Relaxed structures from a DFT study of Al(NMe2)3 adsorbed on fluorinated α-Al2O3(0001), with 15.3 bridging F per nm²

They can include metastable forms and reference structures, such as a clean host or a free molecule. Learned potentials proposed many of the starting structures, and made any amorphous part.

A slab (Al43C6F42H18N3O42), relaxed in r2SCAN+rVV10 with the first 28 atoms held:
154
Lattice="12.5758 0 0 -6.2879 10.891 0 0 0 30" pbc="T T F"
F 10.91 0.639 5
F 1.387 1.123 5.001
F 3.873 1.349 5.001
F 6.419 2.195 5.001
F 9.472 2.679 5
F -0.618 2.905 5
F 1.928 3.751 5
F 4.981 4.235 5
F 7.466 4.461 5
F -2.563 5.307 5
F 0.489 5.791 5
F 2.975 6.017 5
F 5.521 6.863 5
F -4.002 7.347 5
F -1.516 7.573 5
F 1.03 8.419 5.001
F 4.082 8.903 5
F 6.568 9.129 5
F -3.462 9.975 5
F -0.409 10.459 5
F 2.077 10.684 5
Al 5.391 1.038 5.824
Al 0.899 2.593 5.824
Al 8.984 4.149 5.824
Al 4.492 5.705 5.824
Al 0.001 7.261 5.824
Al -4.49 8.817 5.824
Al 3.594 10.373 5.824
Al 2.696 0.519 6.153
Al 10.78 2.075 6.152
Al 6.289 3.631 6.152
Al 1.797 5.186 6.152
Al -2.694 6.742 6.152
Al 5.39 8.298 6.152
Al 0.899 9.854 6.152
O 4.28 0.076 7.066
O 6.778 0.556 7.066
O 9.604 0.924 7.065
O -0.212 1.632 7.065
O 2.287 2.112 7.066
O 5.113 2.48 7.066
O 7.873 3.188 7.066
O 10.371 3.668 7.065
O 0.622 4.036 7.066
O 3.382 4.744 7.066
O 5.88 5.224 7.066
O 8.707 5.592 7.065
O -1.11 6.3 7.066
O 1.389 6.78 7.066
O 4.215 7.148 7.065
O 6.975 7.856 7.066
O -3.103 8.336 7.066
O -0.276 8.704 7.066
O 2.483 9.412 7.066
O 4.982 9.891 7.065
O -4.768 10.259 7.066
Al 0 0 7.88
Al 8.085 1.556 7.881
Al 3.594 3.112 7.881
Al -0.898 4.668 7.881
Al 7.187 6.223 7.88
Al 2.696 7.78 7.881
Al -1.796 9.336 7.88
Al 5.39 1.038 8.425
Al 0.899 2.593 8.425
Al 8.984 4.149 8.425
Al 4.493 5.705 8.425
Al 0 7.261 8.425
Al -4.491 8.817 8.426
Al 3.593 10.372 8.425
O 8.362 0.113 9.242
O 11.188 0.481 9.24
O 1.113 0.961 9.241
O 3.871 1.67 9.242
O 6.697 2.038 9.242
O 9.197 2.517 9.242
O -0.622 3.224 9.242
O 2.206 3.594 9.24
O 4.706 4.073 9.242
O 7.464 4.781 9.24
O -2.286 5.149 9.242
O 0.213 5.628 9.24
O 2.972 6.337 9.24
O 5.799 6.706 9.242
O 8.299 7.185 9.242
O -1.52 7.892 9.242
O 1.307 8.262 9.242
O 3.806 8.741 9.242
O 6.565 9.447 9.242
O -3.184 9.818 9.242
O -0.685 10.297 9.24
Al 2.696 0.52 10.162
Al 10.779 2.074 10.161
Al 6.289 3.63 10.162
Al 1.797 5.187 10.155
Al -2.693 6.742 10.163
Al 5.389 8.298 10.162
Al 0.899 9.855 10.162
Al 8.085 1.556 10.477
Al 3.594 3.114 10.479
Al -0.896 4.667 10.478
Al 7.188 6.224 10.476
Al 2.693 7.779 10.479
Al -1.797 9.337 10.476
Al -6.288 10.889 10.475
F 7.056 0.402 11.311
F 9.6 1.243 11.311
F -0.49 1.466 11.306
F 2.566 1.957 11.308
F 5.108 2.802 11.314
F 7.599 3.025 11.311
F -1.923 3.512 11.314
F 0.622 4.351 11.305
F 3.108 4.588 11.305
F 6.162 5.066 11.307
F 8.702 5.911 11.311
F -1.383 6.134 11.309
F 1.661 6.622 11.307
F 4.208 7.467 11.309
F 6.699 7.691 11.312
F -2.823 8.18 11.312
F -0.281 9.026 11.307
F 2.207 9.246 11.314
F 5.26 9.735 11.311
F -4.773 10.58 11.312
F -2.282 10.805 11.311
H 1.13 1.773 13.361
H 5.074 6.324 13.373
H -0.82 7.457 13.381
H -0.018 3.09 13.611
H 4.516 4.665 13.6
H 0.897 7.791 13.618
C 0.787 2.525 14.084
C 4.599 5.639 14.086
C 0.008 7.378 14.097
H 3.425 1.973 14.255
H -1.79 5.373 14.27
H 3.75 8.191 14.297
N 1.872 3.397 14.483
Al 1.797 5.176 14.47
N 0.221 6.003 14.498
N 3.3 6.13 14.497
H 0.361 1.98 14.94
H 5.286 5.534 14.941
C 2.986 2.639 15.014
C -0.994 5.42 15.03
C 3.397 7.466 15.047
H -0.244 8.02 14.955
H 3.774 3.3 15.377
H -0.817 4.407 15.394
H 2.43 7.81 15.418
H 2.674 2.002 15.856
H -1.388 6.01 15.87
H 4.106 7.504 15.887

A slab (Al43C6F42H18N3O42), relaxed in r2SCAN+rVV10 with the first 28 atoms held:
154
Lattice="12.5758 0 0 -6.2879 10.891 0 0 0 30" pbc="T T F"
F 10.91 0.639 5
F 1.387 1.123 5.001
F 3.873 1.349 5.001
F 6.419 2.195 5.001
F 9.472 2.679 5
F -0.618 2.905 5
F 1.928 3.751 5
F 4.981 4.235 5
F 7.466 4.461 5
F -2.563 5.307 5
F 0.489 5.791 5
F 2.975 6.017 5
F 5.521 6.863 5
F -4.002 7.347 5
F -1.516 7.573 5
F 1.03 8.419 5.001
F 4.082 8.903 5
F 6.568 9.129 5
F -3.462 9.975 5
F -0.409 10.459 5
F 2.077 10.684 5
Al 5.391 1.038 5.824
Al 0.899 2.593 5.824
Al 8.984 4.149 5.824
Al 4.492 5.705 5.824
Al 0.001 7.261 5.824
Al -4.49 8.817 5.824
Al 3.594 10.373 5.824
Al 2.696 0.519 6.153
Al 10.78 2.074 6.152
Al 6.289 3.631 6.152
Al 1.797 5.186 6.152
Al -2.694 6.742 6.152
Al 5.391 8.298 6.152
Al 0.899 9.854 6.152
O 4.28 0.076 7.067
O 6.779 0.555 7.065
O 9.605 0.923 7.066
O -0.212 1.632 7.066
O 2.287 2.112 7.066
O 5.113 2.479 7.066
O 7.873 3.188 7.065
O 10.372 3.668 7.065
O 0.622 4.035 7.066
O 3.382 4.743 7.065
O 5.88 5.223 7.065
O 8.707 5.591 7.066
O -1.11 6.3 7.066
O 1.388 6.78 7.065
O 4.215 7.147 7.065
O 6.975 7.855 7.066
O -3.103 8.335 7.066
O -0.276 8.703 7.066
O 2.483 9.411 7.066
O 4.982 9.891 7.066
O -4.767 10.259 7.066
Al 0.001 0 7.881
Al 8.085 1.556 7.88
Al 3.594 3.111 7.882
Al -0.897 4.668 7.88
Al 7.187 6.223 7.882
Al 2.696 7.779 7.882
Al -1.796 9.335 7.882
Al 5.39 1.036 8.425
Al 0.899 2.592 8.426
Al 8.984 4.148 8.425
Al 4.492 5.704 8.425
Al 0.001 7.261 8.426
Al -4.49 8.816 8.426
Al 3.594 10.371 8.426
O 8.362 0.111 9.242
O 11.189 0.482 9.242
O 1.113 0.96 9.242
O 3.871 1.668 9.243
O 6.698 2.036 9.239
O 9.198 2.515 9.24
O -0.621 3.224 9.242
O 2.206 3.592 9.242
O 4.706 4.071 9.239
O 7.465 4.78 9.241
O -2.286 5.15 9.242
O 0.213 5.628 9.241
O 2.97 6.336 9.238
O 5.801 6.706 9.239
O 8.299 7.184 9.244
O -1.519 7.891 9.243
O 1.307 8.261 9.243
O 3.807 8.74 9.242
O 6.566 9.447 9.242
O -3.184 9.817 9.243
O -0.684 10.295 9.243
Al 2.696 0.518 10.163
Al 10.781 2.074 10.163
Al 6.29 3.628 10.157
Al 1.797 5.186 10.159
Al -2.695 6.742 10.164
Al 5.391 8.296 10.16
Al 0.899 9.852 10.164
Al 0.001 -0.001 10.477
Al 8.087 1.553 10.473
Al 3.597 3.113 10.48
Al -0.899 4.667 10.475
Al 7.185 6.222 10.479
Al 2.696 7.775 10.479
Al -1.795 9.335 10.478
F 7.058 0.4 11.312
F 9.601 1.241 11.311
F -0.484 1.468 11.312
F 2.567 1.956 11.31
F 5.112 2.795 11.311
F 7.603 3.024 11.301
F -1.926 3.512 11.311
F 0.618 4.352 11.306
F 3.116 4.591 11.299
F 6.147 5.067 11.3
F 8.7 5.909 11.312
F -1.384 6.135 11.312
F 1.666 6.622 11.312
F 4.216 7.45 11.298
F 6.701 7.692 11.313
F -2.824 8.179 11.313
F -0.281 9.021 11.313
F 2.211 9.245 11.312
F 5.259 9.734 11.309
F -4.772 10.578 11.312
F -2.282 10.803 11.313
H 1.942 3.18 13.421
H 7.864 4.577 13.463
H 3.71 8.902 13.54
H 6.449 3.539 13.658
H 1.813 4.913 13.734
H 5.3 8.162 13.753
H 3.965 1.962 14.194
C 2.138 3.964 14.164
C 7.076 4.274 14.166
C 4.341 8.338 14.242
H 1.708 7.745 14.449
N 3.54 4.012 14.529
H 7.85 6.841 14.463
N 6.294 5.41 14.606
Al 4.516 5.501 14.558
N 3.717 7.091 14.63
C 4.006 2.72 14.992
H 1.498 3.746 15.033
H 7.575 3.77 15.008
H 4.516 8.994 15.109
C 7.136 6.43 15.194
C 2.4 7.313 15.19
H 5.036 2.779 15.346
H 1.964 6.38 15.551
H 6.539 7.257 15.58
H 3.39 2.346 15.823
H 7.728 6.029 16.03
H 2.438 8.011 16.039

A slab (Al43C6F42H18N3O42), relaxed in r2SCAN+rVV10 with the first 28 atoms held:
154
Lattice="12.5758 0 0 -6.2879 10.891 0 0 0 30" pbc="T T F"
F 10.91 0.639 5
F 1.387 1.123 5.001
F 3.873 1.349 5.001
F 6.419 2.195 5.001
F 9.472 2.679 5
F -0.618 2.905 5
F 1.928 3.751 5
F 4.981 4.235 5
F 7.466 4.461 5
F -2.563 5.307 5
F 0.489 5.791 5
F 2.975 6.017 5
F 5.521 6.863 5
F -4.002 7.347 5
F -1.516 7.573 5
F 1.03 8.419 5.001
F 4.082 8.903 5
F 6.568 9.129 5
F -3.462 9.975 5
F -0.409 10.459 5
F 2.077 10.684 5
Al 5.391 1.038 5.824
Al 0.899 2.593 5.824
Al 8.984 4.149 5.824
Al 4.492 5.705 5.824
Al 0.001 7.261 5.824
Al -4.49 8.817 5.824
Al 3.594 10.373 5.824
Al 2.696 0.519 6.153
Al 10.78 2.074 6.152
Al 6.289 3.631 6.152
Al 1.797 5.186 6.152
Al -2.694 6.742 6.152
Al 5.391 8.298 6.152
Al 0.899 9.854 6.153
O 4.28 0.076 7.067
O 6.778 0.556 7.066
O 9.605 0.924 7.066
O -0.212 1.632 7.066
O 2.287 2.112 7.066
O 5.113 2.48 7.066
O 7.873 3.188 7.065
O 10.372 3.668 7.065
O 0.622 4.035 7.066
O 3.381 4.744 7.066
O 5.88 5.224 7.066
O 8.707 5.592 7.065
O -1.11 6.3 7.066
O 1.389 6.78 7.066
O 4.215 7.147 7.066
O 6.975 7.856 7.065
O -3.102 8.336 7.066
O -0.276 8.704 7.066
O 2.483 9.412 7.066
O 4.982 9.891 7.066
O -4.767 10.259 7.066
Al 0.001 0 7.882
Al 8.086 1.556 7.88
Al 3.594 3.112 7.882
Al -0.897 4.668 7.88
Al 7.187 6.224 7.88
Al 2.696 7.78 7.88
Al -1.795 9.335 7.882
Al 5.39 1.037 8.426
Al 0.9 2.593 8.426
Al 8.984 4.149 8.424
Al 4.492 5.705 8.426
Al 0.001 7.261 8.426
Al -4.49 8.817 8.426
Al 3.594 10.372 8.426
O 8.361 0.113 9.242
O 11.189 0.482 9.242
O 1.113 0.961 9.243
O 3.87 1.669 9.244
O 6.696 2.038 9.242
O 9.197 2.517 9.239
O -0.621 3.224 9.242
O 2.205 3.594 9.242
O 4.705 4.073 9.242
O 7.464 4.781 9.239
O -2.285 5.149 9.239
O 0.214 5.628 9.242
O 2.972 6.336 9.241
O 5.8 6.706 9.241
O 8.299 7.186 9.242
O -1.519 7.892 9.242
O 1.308 8.262 9.241
O 3.808 8.74 9.241
O 6.566 9.447 9.242
O -3.184 9.818 9.243
O -0.684 10.297 9.243
Al 2.696 0.519 10.165
Al 10.78 2.075 10.161
Al 6.289 3.631 10.161
Al 1.797 5.187 10.163
Al -2.694 6.742 10.161
Al 5.39 8.297 10.163
Al 0.9 9.854 10.164
Al 0.001 -0.001 10.477
Al 8.084 1.557 10.475
Al 3.593 3.112 10.478
Al -0.897 4.666 10.475
Al 7.189 6.225 10.474
Al 2.696 7.78 10.474
Al -1.795 9.336 10.478
F 7.059 0.401 11.314
F 9.599 1.246 11.306
F -0.487 1.467 11.312
F 2.565 1.957 11.313
F 5.108 2.801 11.312
F 7.599 3.025 11.31
F -1.927 3.512 11.31
F 0.616 4.356 11.313
F 3.105 4.581 11.311
F 6.162 5.068 11.306
F 8.702 5.91 11.31
F -1.386 6.133 11.306
F 1.665 6.627 11.308
F 4.209 7.463 11.309
F 6.7 7.69 11.313
F -2.822 8.179 11.312
F -0.279 9.024 11.311
F 2.213 9.249 11.308
F 5.261 9.733 11.31
F -4.773 10.578 11.313
F -2.281 10.803 11.313
H 4.642 4.962 13.375
H -0.679 7.492 13.372
H 4.176 10.861 13.37
H 0.48 6.197 13.682
H 5.194 6.614 13.662
H 2.474 10.508 13.677
C 4.694 5.761 14.125
C -0.013 7.061 14.131
C 3.468 10.499 14.127
H 2.492 4.216 14.325
H 5.911 9.361 14.281
H -0.26 9.742 14.295
N 3.373 6.124 14.592
Al 2.717 7.778 14.589
N 0.958 8.034 14.588
N 3.822 9.171 14.581
H 5.332 5.395 14.944
H 9.764 0.338 14.952
H -0.65 6.701 14.954
C 2.663 4.973 15.107
C 5.183 9.128 15.074
C 0.31 9.229 15.085
H 1.691 5.26 15.513
H 5.425 8.142 15.472
H 1.041 9.934 15.484
H 3.227 4.481 15.913
H -0.4 8.994 15.893
H 5.34 9.86 15.881
